Relaxed structures from a DFT study of GaMe3 adsorbed on chlorinated monoclinic HfO2(-111), with 2.3 terminal Cl and 6.9 bridging Cl per nm²

They can include metastable forms and reference structures, such as a clean host or a free molecule. Learned potentials proposed many of the starting structures, and made any amorphous part.

A slab (C3Cl24GaH9Hf36O60), relaxed in r2SCAN+rVV10 with the first 42 atoms held:
133
Lattice="11.8704 0 0 -4.9449 11.0328 0 0 0 32" pbc="T T F"
Cl 4.511 2.11 5
Cl -1.092 5.788 5.001
Cl 5.171 9.465 5
Cl -0.351 2.509 5.469
Cl 5.913 6.187 5.468
Cl 0.31 9.863 5.469
Cl 7.944 3.608 5.684
Cl 2.34 7.286 5.684
Cl -3.265 10.963 5.684
Cl 7.888 0.628 5.99
Cl 2.283 4.305 5.99
Cl -3.322 7.982 5.99
O 10.39 0.469 7.192
Hf 9.594 2.335 7.177
O 4.785 4.146 7.191
Hf 3.989 6.012 7.177
O -0.821 7.824 7.192
Hf -1.616 9.69 7.177
Hf 3.752 2.41 7.281
Hf -1.853 6.087 7.281
Hf 4.412 9.765 7.281
O 4.139 0.48 7.472
O -1.466 4.158 7.473
O 4.799 7.835 7.473
Hf 6.124 0.074 7.667
Hf 0.519 3.752 7.667
Hf 6.784 7.429 7.666
O 1.78 2.051 7.759
O 8.045 5.729 7.76
O 2.44 9.406 7.759
Hf 0.452 0.42 7.875
Hf 6.717 4.098 7.874
Hf 1.112 7.775 7.874
O 5.896 2.092 8.122
O 0.29 5.77 8.122
O 6.556 9.447 8.122
O -0.585 2.196 8.509
O 5.681 5.873 8.509
O 0.076 9.551 8.509
O 8.383 2.891 8.671
O 2.777 6.569 8.671
O -2.828 10.246 8.671
O 3.761 2.921 9.388
O -1.846 6.6 9.388
O 4.419 10.275 9.388
O 6.624 0.19 9.747
O 1.019 3.868 9.747
O 7.283 7.545 9.748
O 0.229 0.289 9.986
O 6.494 3.966 9.985
O 0.89 7.645 9.986
Hf 5.442 2.03 10.279
Hf -0.169 5.712 10.284
Hf 6.099 9.387 10.284
O -1.413 4.087 10.45
O 4.193 0.41 10.451
O 4.851 7.763 10.452
Hf -0.274 2.314 10.623
Hf 5.992 5.993 10.623
Hf 0.388 9.67 10.624
Hf 8.528 3.478 10.667
Hf 2.922 7.154 10.668
Hf -2.683 10.832 10.668
O 9.672 1.692 10.828
O 4.066 5.367 10.831
O -1.538 9.047 10.828
Hf 8.431 0.061 10.982
Hf 2.818 3.74 10.976
Hf -2.781 7.418 10.982
O 1.755 1.82 11.294
O 8.02 5.499 11.295
O 2.415 9.174 11.298
O 7.239 1.908 11.515
O 1.631 5.586 11.516
O -3.972 9.264 11.516
O 4.498 2.842 11.882
O -1.109 6.522 11.884
O 5.157 10.199 11.882
O -0.12 2.906 12.642
O 6.139 6.58 12.644
O 0.537 10.261 12.643
O 8.848 3.587 12.749
O 3.24 7.257 12.752
O -2.366 10.942 12.751
O 7.976 0.002 13.146
O 2.373 3.678 13.139
O -3.236 7.357 13.147
Hf 1.546 1.675 13.413
Hf 7.815 5.357 13.413
Hf 2.208 9.032 13.415
O 0.207 0.058 13.506
O 6.476 3.739 13.491
O 0.869 7.413 13.51
Hf 7.737 2.023 13.57
Hf 2.126 5.699 13.572
Hf -3.479 9.378 13.574
O 9.721 1.623 13.804
O 4.11 5.294 13.827
O -1.493 8.979 13.806
Hf 4.507 3.362 13.958
Hf -1.104 7.048 13.996
Hf 5.16 10.724 13.993
O 3.462 1.629 14.116
Hf -1.351 3.444 14.137
O -2.138 5.307 14.114
Hf 4.913 7.119 14.142
O 4.127 8.982 14.108
Hf -0.692 10.798 14.14
Cl 5.978 1.491 15.254
Cl 0.383 5.144 15.269
Cl 6.643 8.82 15.269
Cl 0.312 2.166 15.607
Cl 6.577 5.838 15.607
Cl 0.982 9.54 15.604
Cl 8.589 3.26 15.805
Cl 2.982 6.945 15.812
Cl -2.633 10.613 15.802
Cl 3.733 3.667 16.277
Cl -1.819 7.348 16.286
Cl 4.427 11.023 16.28
H 4.325 0.448 17.73
H 6.035 0.769 18.099
H 6.74 3.95 18.175
C 5.01 0.903 18.45
Ga 4.534 2.783 18.817
H 5.563 5.145 18.753
C 5.955 4.138 18.91
H 1.984 2.522 18.99
H 2.444 4.2 19.329
H 4.902 0.33 19.376
C 2.724 3.156 19.482
H 6.424 4.116 19.898
H 2.667 2.952 20.555

A slab (C3Cl24GaH9Hf36O60), relaxed in r2SCAN+rVV10 with the first 42 atoms held:
133
Lattice="11.8704 0 0 -4.9449 11.0328 0 0 0 32" pbc="T T F"
Cl 4.511 2.11 5
Cl -1.092 5.788 5.001
Cl 5.171 9.465 5
Cl -0.351 2.509 5.469
Cl 5.913 6.187 5.468
Cl 0.31 9.863 5.469
Cl 7.944 3.608 5.684
Cl 2.34 7.286 5.684
Cl -3.265 10.963 5.684
Cl 7.888 0.628 5.99
Cl 2.283 4.305 5.99
Cl -3.322 7.982 5.99
O 10.39 0.469 7.192
Hf 9.594 2.335 7.177
O 4.785 4.146 7.191
Hf 3.989 6.012 7.177
O -0.821 7.824 7.192
Hf -1.616 9.69 7.177
Hf 3.752 2.41 7.281
Hf -1.853 6.087 7.281
Hf 4.412 9.765 7.281
O 4.139 0.48 7.472
O -1.466 4.158 7.473
O 4.799 7.835 7.473
Hf 6.124 0.074 7.667
Hf 0.519 3.752 7.667
Hf 6.784 7.429 7.666
O 1.78 2.051 7.759
O 8.045 5.729 7.76
O 2.44 9.406 7.759
Hf 0.452 0.42 7.875
Hf 6.717 4.098 7.874
Hf 1.112 7.775 7.874
O 5.896 2.092 8.122
O 0.29 5.77 8.122
O 6.556 9.447 8.122
O -0.585 2.196 8.509
O 5.681 5.873 8.509
O 0.076 9.551 8.509
O 8.383 2.891 8.671
O 2.777 6.569 8.671
O -2.828 10.246 8.671
O 3.761 2.921 9.388
O -1.846 6.6 9.388
O 4.419 10.275 9.388
O 6.624 0.19 9.747
O 1.019 3.868 9.747
O 7.283 7.545 9.748
O 0.229 0.289 9.986
O 6.494 3.966 9.986
O 0.89 7.645 9.986
Hf 5.442 2.03 10.279
Hf -0.169 5.712 10.285
Hf 6.099 9.387 10.284
O -1.413 4.087 10.45
O 4.193 0.41 10.451
O 4.851 7.763 10.452
Hf -0.274 2.315 10.623
Hf 5.992 5.993 10.623
Hf 0.388 9.67 10.624
Hf 8.528 3.478 10.667
Hf 2.922 7.155 10.668
Hf -2.683 10.832 10.668
O 9.672 1.692 10.828
O 4.066 5.367 10.831
O -1.538 9.047 10.828
Hf 8.43 0.061 10.982
Hf 2.818 3.74 10.976
Hf -2.781 7.418 10.982
O 1.755 1.82 11.294
O 8.02 5.499 11.295
O 2.415 9.174 11.298
O 7.239 1.908 11.515
O 1.631 5.586 11.517
O -3.971 9.264 11.516
O 4.497 2.841 11.882
O -1.109 6.523 11.884
O 5.157 10.199 11.882
O -0.12 2.906 12.642
O 6.139 6.58 12.643
O 0.536 10.262 12.643
O 8.848 3.587 12.749
O 3.24 7.257 12.752
O -2.366 10.942 12.751
O 7.976 0.002 13.146
O 2.374 3.678 13.139
O -3.236 7.357 13.147
Hf 1.546 1.675 13.412
Hf 7.815 5.357 13.413
Hf 2.207 9.033 13.416
O 0.207 0.058 13.506
O 6.476 3.739 13.492
O 0.868 7.414 13.51
Hf 7.737 2.023 13.57
Hf 2.126 5.7 13.572
Hf -3.479 9.378 13.574
O 9.721 1.623 13.803
O 4.11 5.294 13.827
O -1.493 8.979 13.807
Hf 4.507 3.362 13.959
Hf -1.104 7.048 13.996
Hf 5.16 10.724 13.993
O 3.461 1.629 14.119
Hf -1.351 3.444 14.137
O -2.138 5.307 14.114
Hf 4.913 7.119 14.142
O 4.127 8.982 14.107
Hf -0.692 10.798 14.14
Cl 5.977 1.492 15.253
Cl 0.383 5.144 15.269
Cl 6.642 8.821 15.269
Cl 0.313 2.167 15.607
Cl 6.578 5.839 15.606
Cl 0.982 9.541 15.604
Cl 8.59 3.259 15.805
Cl 2.982 6.946 15.812
Cl -2.634 10.612 15.802
Cl 3.733 3.668 16.278
Cl -1.819 7.348 16.286
Cl 4.426 11.023 16.28
H 4.313 0.468 17.719
H 6.025 0.763 18.1
H 6.758 3.943 18.153
C 5 0.909 18.445
H 5.591 5.147 18.73
Ga 4.546 2.794 18.812
C 5.977 4.139 18.89
H 1.994 2.561 19.018
H 2.477 4.237 19.335
H 4.877 0.334 19.368
C 2.747 3.192 19.494
H 6.451 4.12 19.876
H 2.7 2.999 20.57

A slab (C3Cl24GaH9Hf36O60), relaxed in r2SCAN+rVV10 with the first 42 atoms held:
133
Lattice="11.8704 0 0 -4.9449 11.0328 0 0 0 32" pbc="T T F"
Cl 4.511 2.11 5
Cl -1.092 5.788 5.001
Cl 5.171 9.465 5
Cl -0.351 2.509 5.469
Cl 5.913 6.187 5.468
Cl 0.31 9.863 5.469
Cl 7.944 3.608 5.684
Cl 2.34 7.286 5.684
Cl -3.265 10.963 5.684
Cl 7.888 0.628 5.99
Cl 2.283 4.305 5.99
Cl -3.322 7.982 5.99
O 10.39 0.469 7.192
Hf 9.594 2.335 7.177
O 4.785 4.146 7.191
Hf 3.989 6.012 7.177
O -0.821 7.824 7.192
Hf -1.616 9.69 7.177
Hf 3.752 2.41 7.281
Hf -1.853 6.087 7.281
Hf 4.412 9.765 7.281
O 4.139 0.48 7.472
O -1.466 4.158 7.473
O 4.799 7.835 7.473
Hf 6.124 0.074 7.667
Hf 0.519 3.752 7.667
Hf 6.784 7.429 7.666
O 1.78 2.051 7.759
O 8.045 5.729 7.76
O 2.44 9.406 7.759
Hf 0.452 0.42 7.875
Hf 6.717 4.098 7.874
Hf 1.112 7.775 7.874
O 5.896 2.092 8.122
O 0.29 5.77 8.122
O 6.556 9.447 8.122
O -0.585 2.196 8.509
O 5.681 5.873 8.509
O 0.076 9.551 8.509
O 8.383 2.891 8.671
O 2.777 6.569 8.671
O -2.828 10.246 8.671
O 3.761 2.921 9.389
O -1.846 6.6 9.388
O 4.419 10.275 9.388
O 6.625 0.19 9.747
O 1.02 3.868 9.747
O 7.283 7.545 9.748
O 0.229 0.289 9.986
O 6.495 3.966 9.986
O 0.89 7.645 9.986
Hf 5.442 2.03 10.281
Hf -0.169 5.712 10.284
Hf 6.098 9.387 10.284
O 4.193 0.41 10.451
O -1.413 4.087 10.451
O 4.851 7.763 10.452
Hf -0.273 2.314 10.622
Hf 5.993 5.992 10.623
Hf 0.387 9.671 10.624
Hf 8.527 3.477 10.668
Hf 2.922 7.154 10.668
Hf -2.682 10.832 10.667
O 9.672 1.691 10.827
O 4.066 5.367 10.831
O -1.537 9.048 10.826
Hf 8.43 0.062 10.983
Hf 2.819 3.739 10.977
Hf -2.781 7.419 10.982
O 1.756 1.82 11.294
O 8.02 5.498 11.296
O 2.415 9.174 11.299
O 7.238 1.908 11.518
O 1.631 5.586 11.517
O -3.971 9.264 11.514
O 4.498 2.842 11.884
O -1.108 6.525 11.882
O 5.156 10.198 11.882
O -0.118 2.905 12.64
O 6.14 6.578 12.644
O 0.537 10.263 12.643
O 8.846 3.585 12.749
O -2.365 10.943 12.749
O 3.241 7.258 12.752
O 7.974 0.002 13.148
O 2.373 3.678 13.141
O -3.237 7.356 13.146
Hf 1.546 1.675 13.412
Hf 7.816 5.355 13.412
Hf 2.207 9.033 13.415
O 0.206 0.058 13.503
O 6.475 3.736 13.497
O 0.87 7.414 13.511
Hf 7.736 2.022 13.577
Hf 2.126 5.699 13.572
Hf -3.478 9.378 13.573
O 9.722 1.622 13.799
O 4.11 5.294 13.825
O -1.491 8.978 13.799
Hf 4.506 3.363 13.963
Hf -1.103 7.049 13.994
Hf 5.16 10.725 13.991
O 3.462 1.63 14.12
Hf -1.351 3.444 14.134
O -2.136 5.308 14.107
Hf 4.912 7.12 14.139
O 4.125 8.983 14.108
Hf -0.694 10.798 14.14
Cl 5.976 1.49 15.273
Cl 0.383 5.144 15.268
Cl 6.639 8.821 15.267
Cl 0.312 2.165 15.606
Cl 6.576 5.84 15.606
Cl 0.975 9.536 15.608
Cl 8.595 3.266 15.797
Cl 2.983 6.946 15.811
Cl -2.639 10.604 15.79
Cl 3.733 3.679 16.282
Cl -1.822 7.347 16.283
Cl 4.42 11.029 16.277
H 4.379 0.39 17.958
H 6.638 4.068 18.101
H 6.959 2.323 18.15
H 2.761 0.966 18.411
C 6.435 3.144 18.645
C 3.818 0.987 18.681
Ga 4.504 2.824 18.84
H 2.325 4.108 19.324
H 3.701 5.225 19.291
H 3.917 0.484 19.648
H 6.876 3.259 19.64
C 3.371 4.233 19.608
H 3.421 4.203 20.7

A slab (C3Cl24GaH9Hf36O60), relaxed in r2SCAN+rVV10 with the first 42 atoms held:
133
Lattice="11.8704 0 0 -4.9449 11.0328 0 0 0 32" pbc="T T F"
Cl 4.511 2.11 5
Cl -1.092 5.788 5.001
Cl 5.171 9.465 5
Cl -0.351 2.509 5.469
Cl 5.913 6.187 5.468
Cl 0.31 9.863 5.469
Cl 7.944 3.608 5.684
Cl 2.34 7.286 5.684
Cl -3.265 10.963 5.684
Cl 7.888 0.628 5.99
Cl 2.283 4.305 5.99
Cl -3.322 7.982 5.99
O 10.39 0.469 7.192
Hf 9.594 2.335 7.177
O 4.785 4.146 7.191
Hf 3.989 6.012 7.177
O -0.821 7.824 7.192
Hf -1.616 9.69 7.177
Hf 3.752 2.41 7.281
Hf -1.853 6.087 7.281
Hf 4.412 9.765 7.281
O 4.139 0.48 7.472
O -1.466 4.158 7.473
O 4.799 7.835 7.473
Hf 6.124 0.074 7.667
Hf 0.519 3.752 7.667
Hf 6.784 7.429 7.666
O 1.78 2.051 7.759
O 8.045 5.729 7.76
O 2.44 9.406 7.759
Hf 0.452 0.42 7.875
Hf 6.717 4.098 7.874
Hf 1.112 7.775 7.874
O 5.896 2.092 8.122
O 0.29 5.77 8.122
O 6.556 9.447 8.122
O -0.585 2.196 8.509
O 5.681 5.873 8.509
O 0.076 9.551 8.509
O 8.383 2.891 8.671
O 2.777 6.569 8.671
O -2.828 10.246 8.671
O 3.761 2.921 9.389
O -1.846 6.599 9.388
O 4.42 10.276 9.388
O 6.624 0.19 9.747
O 1.02 3.868 9.747
O 7.283 7.545 9.748
O 0.23 0.289 9.986
O 6.494 3.966 9.986
O 0.89 7.644 9.986
Hf 5.442 2.03 10.281
Hf -0.169 5.712 10.284
Hf 6.099 9.387 10.283
O 4.192 0.41 10.45
O -1.413 4.087 10.45
O 4.851 7.763 10.451
Hf -0.273 2.315 10.623
Hf 5.992 5.992 10.623
Hf 0.387 9.67 10.623
Hf 8.528 3.478 10.667
Hf 2.922 7.154 10.668
Hf -2.682 10.833 10.667
O 9.672 1.691 10.828
O 4.067 5.366 10.832
O -1.538 9.048 10.827
Hf 8.43 0.061 10.982
Hf 2.82 3.738 10.979
Hf -2.781 7.418 10.982
O 1.755 1.821 11.296
O 8.02 5.499 11.294
O 2.415 9.173 11.297
O 7.239 1.909 11.515
O 1.632 5.584 11.517
O -3.971 9.265 11.515
O 4.497 2.839 11.885
O -1.109 6.523 11.883
O 5.157 10.198 11.882
O -0.12 2.907 12.643
O 6.138 6.579 12.643
O 0.536 10.263 12.642
O 8.848 3.587 12.748
O 3.241 7.257 12.752
O -2.365 10.944 12.751
O 7.977 0.002 13.144
O 2.374 3.678 13.145
O -3.237 7.357 13.145
Hf 1.546 1.676 13.414
Hf 7.816 5.357 13.411
Hf 2.206 9.033 13.414
O 0.206 0.059 13.503
O 6.475 3.739 13.497
O 0.868 7.412 13.507
Hf 7.737 2.023 13.57
Hf 2.125 5.7 13.572
Hf -3.48 9.379 13.572
O 9.721 1.623 13.805
O 4.109 5.293 13.832
O -1.494 8.979 13.803
Hf 4.507 3.362 13.97
Hf -1.104 7.049 13.995
Hf 5.158 10.724 13.992
O 3.459 1.63 14.13
Hf -1.352 3.445 14.139
O -2.137 5.308 14.112
Hf 4.911 7.12 14.14
O 4.123 8.982 14.109
Hf -0.693 10.798 14.141
Cl 5.985 1.476 15.252
Cl 0.384 5.145 15.27
Cl 6.638 8.826 15.265
Cl 0.314 2.167 15.609
Cl 6.587 5.851 15.601
Cl 0.976 9.529 15.602
Cl 8.587 3.263 15.805
Cl 2.984 6.941 15.814
Cl -2.641 10.606 15.797
Cl 3.798 3.665 16.305
Cl -1.822 7.348 16.284
Cl 4.422 11.024 16.279
H 4.195 0.45 17.676
H 6.405 4.426 18.026
H 5.933 0.506 18.053
C 4.936 0.764 18.414
Ga 4.747 2.673 18.87
C 6.355 3.804 18.921
H 7.268 3.208 18.962
H 2.198 2.764 19.155
H 4.747 0.167 19.312
H 2.898 4.364 19.468
C 3.038 3.291 19.611
H 6.34 4.479 19.78
H 3.006 3.095 20.686

A slab (C3Cl24GaH9Hf36O60), relaxed in r2SCAN+rVV10 with the first 42 atoms held:
133
Lattice="11.8704 0 0 -4.9449 11.0328 0 0 0 32" pbc="T T F"
Cl 4.511 2.11 5
Cl -1.092 5.788 5.001
Cl 5.171 9.465 5
Cl -0.351 2.509 5.469
Cl 5.913 6.187 5.468
Cl 0.31 9.863 5.469
Cl 7.944 3.608 5.684
Cl 2.34 7.286 5.684
Cl -3.265 10.963 5.684
Cl 7.888 0.628 5.99
Cl 2.283 4.305 5.99
Cl -3.322 7.982 5.99
O 10.39 0.469 7.192
Hf 9.594 2.335 7.177
O 4.785 4.146 7.191
Hf 3.989 6.012 7.177
O -0.821 7.824 7.192
Hf -1.616 9.69 7.177
Hf 3.752 2.41 7.281
Hf -1.853 6.087 7.281
Hf 4.412 9.765 7.281
O 4.139 0.48 7.472
O -1.466 4.158 7.473
O 4.799 7.835 7.473
Hf 6.124 0.074 7.667
Hf 0.519 3.752 7.667
Hf 6.784 7.429 7.666
O 1.78 2.051 7.759
O 8.045 5.729 7.76
O 2.44 9.406 7.759
Hf 0.452 0.42 7.875
Hf 6.717 4.098 7.874
Hf 1.112 7.775 7.874
O 5.896 2.092 8.122
O 0.29 5.77 8.122
O 6.556 9.447 8.122
O -0.585 2.196 8.509
O 5.681 5.873 8.509
O 0.076 9.551 8.509
O 8.383 2.891 8.671
O 2.777 6.569 8.671
O -2.828 10.246 8.671
O 3.764 2.92 9.387
O -1.843 6.603 9.385
O 4.423 10.277 9.376
O 1.027 3.87 9.743
O 7.279 7.542 9.743
O 6.62 0.19 9.752
O 0.229 0.291 9.986
O 6.492 3.971 9.981
O 0.888 7.647 9.992
Hf 5.449 2.027 10.268
Hf -0.163 5.719 10.285
Hf 6.103 9.381 10.272
O -1.406 4.09 10.428
O 4.846 7.76 10.446
O 4.197 0.412 10.461
Hf -0.274 2.314 10.62
Hf 8.537 3.497 10.648
Hf 5.987 5.992 10.625
Hf 2.917 7.158 10.668
Hf 0.379 9.686 10.677
Hf -2.678 10.836 10.676
O 9.675 1.695 10.836
O 4.062 5.362 10.839
O -1.54 9.048 10.852
Hf 8.435 0.054 10.962
Hf 2.813 3.739 10.968
Hf -2.78 7.415 10.972
O 1.759 1.821 11.284
O 8.018 5.509 11.284
O 2.413 9.176 11.292
O 7.252 1.925 11.477
O 1.629 5.582 11.518
O -3.976 9.263 11.489
O 4.497 2.826 11.883
O -1.107 6.52 11.888
O 5.155 10.176 11.87
O -0.113 2.92 12.633
O 6.127 6.572 12.648
O 8.891 3.624 12.726
O 0.512 10.229 12.722
O 3.235 7.244 12.759
O -2.376 10.944 12.767
O 8.005 0.013 13.112
O 2.386 3.667 13.132
O -3.224 7.367 13.129
Hf 1.541 1.67 13.393
O 6.492 3.756 13.439
Hf 7.817 5.371 13.406
Hf 2.17 9.049 13.413
O 0.178 0.069 13.479
Hf 7.783 2.042 13.491
O 0.863 7.404 13.529
Hf -3.495 9.391 13.532
Hf 2.123 5.689 13.566
O 9.745 1.633 13.814
Hf 4.527 3.337 13.917
O 4.101 5.259 13.878
O -1.53 8.995 13.939
Hf -1.112 7.068 14.01
Hf 5.138 10.718 13.971
Hf -1.342 3.467 14.134
O -2.147 5.331 14.148
Hf 4.885 7.117 14.141
O 4.081 8.983 14.138
O 3.437 1.627 14.178
Hf -0.723 10.803 14.384
Cl 6.11 1.486 15.137
Cl 6.601 8.752 15.189
Cl 0.394 5.137 15.266
Cl 0.332 2.188 15.599
Cl 6.574 5.806 15.604
Cl 1.116 9.503 15.649
Cl 8.619 3.268 15.803
Cl -2.941 10.535 15.814
Cl 3.019 6.86 15.863
Cl 4.551 11.024 16.307
Cl 3.894 3.488 16.38
Cl -1.713 7.325 16.359
Ga 3.911 0.874 17.061
H 2.017 11.021 17.903
H 6.098 2.378 18.089
H 2.061 1.655 18.616
H 7.777 2.28 18.586
C 3.027 1.178 18.794
C 6.77 1.943 18.836
C 6.699 0.422 18.869
H 5.704 0.065 19.149
H 2.87 0.233 19.316
H 3.639 1.839 19.409
H 7.398 0.012 19.6
H 6.501 2.378 19.8
